Relaxed surfaces of CaThGeTe (P4/mmm)

Miller indices refer to the conventional cell with roughly a = 4.3 Å, c = 6.3 Å. A slab's termination, or an adsorbate's site, needn't be the most stable one. Unless it was free, the lattice is the bulk crystal's, which may come from another functional.

A (001) slab (2 Ca, 2 Ge, 2 Te and 2 Th atoms), relaxed in r2SCAN+rVV10 with the first 4 atoms held:
8
Lattice="4.3344 0 0 0 4.3344 0 0 0 25.0967" pbc="T T F"
Ge 0 0 10.969
Th 2.167 2.167 10.969
Ca 0 0 14.128
Te 2.167 2.167 14.128
Te 2.167 2.167 7.697
Ca 0 0 8.024
Th 2.167 2.167 17.229
Ge 0 0 17.251

A (110) slab (5 Ca, 5 Ge, 5 Te and 5 Th atoms), relaxed in r2SCAN+rVV10:
20
Lattice="6.1298 0 0 0 6.3178 0 0 0 27.8796" pbc="T T F"
Te 3.065 0 7.455
Ca 0 0 7.78
Ge 0 3.159 7.935
Th 3.065 3.159 8.008
Ca 3.065 0 10.771
Te 0 0 10.864
Th 0 3.159 10.897
Ge 3.065 3.159 10.893
Ca 0 0 13.94
Te 3.065 0 13.94
Ge 0 3.159 13.94
Th 3.065 3.159 13.94
Te 0 0 17.015
Th 0 3.159 16.983
Ge 3.065 3.159 16.987
Ca 3.065 0 17.108
Ge 0 3.159 19.944
Th 3.065 3.159 19.871
Ca 0 0 20.1
Te 3.065 0 20.425

A (100) slab (8 Ca, 8 Ge, 8 Te and 8 Th atoms), relaxed in r2SCAN+rVV10:
32
Lattice="6.3178 0 0 0 8.6689 0 0 0 32.9577" pbc="T T F"
Te 0 2.167 7.5
Th 3.159 2.167 8.186
Ca 0 0.111 9.879
Ca 0 4.223 9.879
Ge 3.159 0.072 10.036
Ge 3.159 4.262 10.036
Te 0 6.502 11.965
Th 3.159 6.502 12.105
Te 0 2.167 12.164
Th 3.159 2.167 12.23
Ca 0 4.381 14.287
Ge 3.159 4.365 14.312
Ca 0 8.622 14.287
Ge 3.159 8.638 14.312
Te 0 2.167 16.447
Th 3.159 2.167 16.494
Te 0 6.502 16.511
Th 3.159 6.502 16.464
Ge 3.159 0.031 18.645
Ge 3.159 4.304 18.645
Ca 0 0.047 18.671
Ca 0 4.288 18.671
Th 3.159 6.502 20.727
Te 0 6.502 20.794
Th 3.159 2.167 20.853
Te 0 2.167 20.993
Ge 3.159 4.406 22.922
Ge 3.159 8.597 22.922
Ca 0 4.445 23.079
Ca 0 8.558 23.079
Th 3.159 6.502 24.771
Te 0 6.502 25.458

A (111) slab (6 Ca, 6 Ge, 6 Te and 6 Th atoms), relaxed in r2SCAN+rVV10 with the first 8 atoms held:
24
Lattice="6.1298 0 0 3.0649 7.022 0 0 0 30.7865" pbc="T T F"
Ca 3.065 4.346 13.325
Te 6.13 4.346 13.325
Th 3.065 0.167 14.704
Ge 6.13 0.167 14.704
Te 3.065 3.009 16.083
Ca 6.13 3.009 16.083
Th 3.065 5.851 17.461
Ge 6.13 5.851 17.461
Te 3.065 0.215 7.487
Ca 6.13 0.45 7.869
Th 3.065 2.71 9.391
Ge 6.13 2.878 9.398
Te 3.065 5.69 10.423
Ca 6.13 5.718 10.407
Ge 3.065 1.463 11.989
Th 6.13 1.482 12
Te 6.13 1.659 18.83
Ca 3.065 1.604 18.897
Ge 3.065 4.543 20.218
Th 6.13 4.521 20.208
Ca 6.13 0.343 21.595
Te 3.065 0.237 21.855
Th 3.065 3.136 22.712
Ge 6.13 3.113 22.792

A (210) slab (14 Ca, 14 Ge, 14 Te and 14 Th atoms), relaxed in r2SCAN+rVV10:
56
Lattice="6.3178 0 0 0 19.3842 0 0 0 29.1889" pbc="T T F"
Te 0 18.48 7.486
Th 3.159 18.69 8.091
Ca 0 1.935 8.746
Ca 0 11.716 8.792
Ge 3.159 1.97 8.898
Ge 3.159 11.767 8.985
Te 0 4.906 9.448
Te 0 14.659 9.404
Th 3.159 14.488 9.866
Th 3.159 4.808 9.997
Ca 0 17.495 10.562
Ge 3.159 17.476 10.675
Ca 0 7.633 10.796
Ge 3.159 7.604 10.834
Te 0 10.581 11.622
Th 3.159 10.567 11.64
Te 0 0.987 11.684
Th 3.159 1.01 11.761
Ca 0 13.588 12.467
Ca 0 3.903 12.626
Ge 3.159 13.575 12.62
Ge 3.159 3.868 12.73
Te 0 16.477 13.558
Th 3.159 16.471 13.593
Th 3.159 6.801 13.711
Te 0 6.748 13.76
Ca 0 0 14.594
Ge 3.159 0 14.594
Ca 0 9.692 14.594
Ge 3.159 9.692 14.594
Te 0 12.637 15.429
Th 3.159 12.583 15.477
Te 0 2.907 15.63
Th 3.159 2.913 15.596
Ge 3.159 15.516 16.459
Ge 3.159 5.81 16.569
Ca 0 15.481 16.563
Ca 0 5.796 16.722
Th 3.159 18.374 17.427
Th 3.159 8.817 17.549
Te 0 18.397 17.504
Te 0 8.803 17.567
Ca 0 11.752 18.393
Ge 3.159 11.78 18.355
Ge 3.159 1.908 18.514
Ca 0 1.89 18.627
Th 3.159 14.576 19.192
Th 3.159 4.896 19.323
Te 0 14.478 19.741
Te 0 4.725 19.785
Ge 3.159 7.617 20.204
Ge 3.159 17.414 20.29
Ca 0 7.668 20.397
Ca 0 17.449 20.443
Th 3.159 0.694 21.098
Te 0 0.904 21.702

A (210) slab (7 Ca, 7 Ge, 7 Te and 7 Th atoms), relaxed in r2SCAN+rVV10 with the first 12 atoms held:
28
Lattice="6.3178 0 0 0 9.6921 0 0 0 28.2197" pbc="T T F"
Te 0 0.969 11.687
Th 3.159 0.969 11.687
Ca 0 3.877 12.656
Ge 3.159 3.877 12.656
Te 0 6.784 13.625
Th 3.159 6.784 13.625
Ca 0 0 14.594
Ge 3.159 0 14.594
Te 0 2.908 15.564
Th 3.159 2.908 15.564
Ca 0 5.815 16.533
Ge 3.159 5.815 16.533
Te 0 8.727 7.506
Th 3.159 8.947 8.086
Ca 0 1.896 8.743
Ge 3.159 1.953 8.856
Te 0 4.849 9.52
Th 3.159 4.763 9.937
Ca 0 7.749 10.585
Ge 3.159 7.73 10.666
Th 3.159 8.742 17.539
Te 0 8.732 17.554
Ge 3.159 1.984 18.375
Ca 0 1.947 18.463
Th 3.159 4.803 19.269
Te 0 4.647 19.762
Ge 3.159 7.515 20.21
Ca 0 7.573 20.381
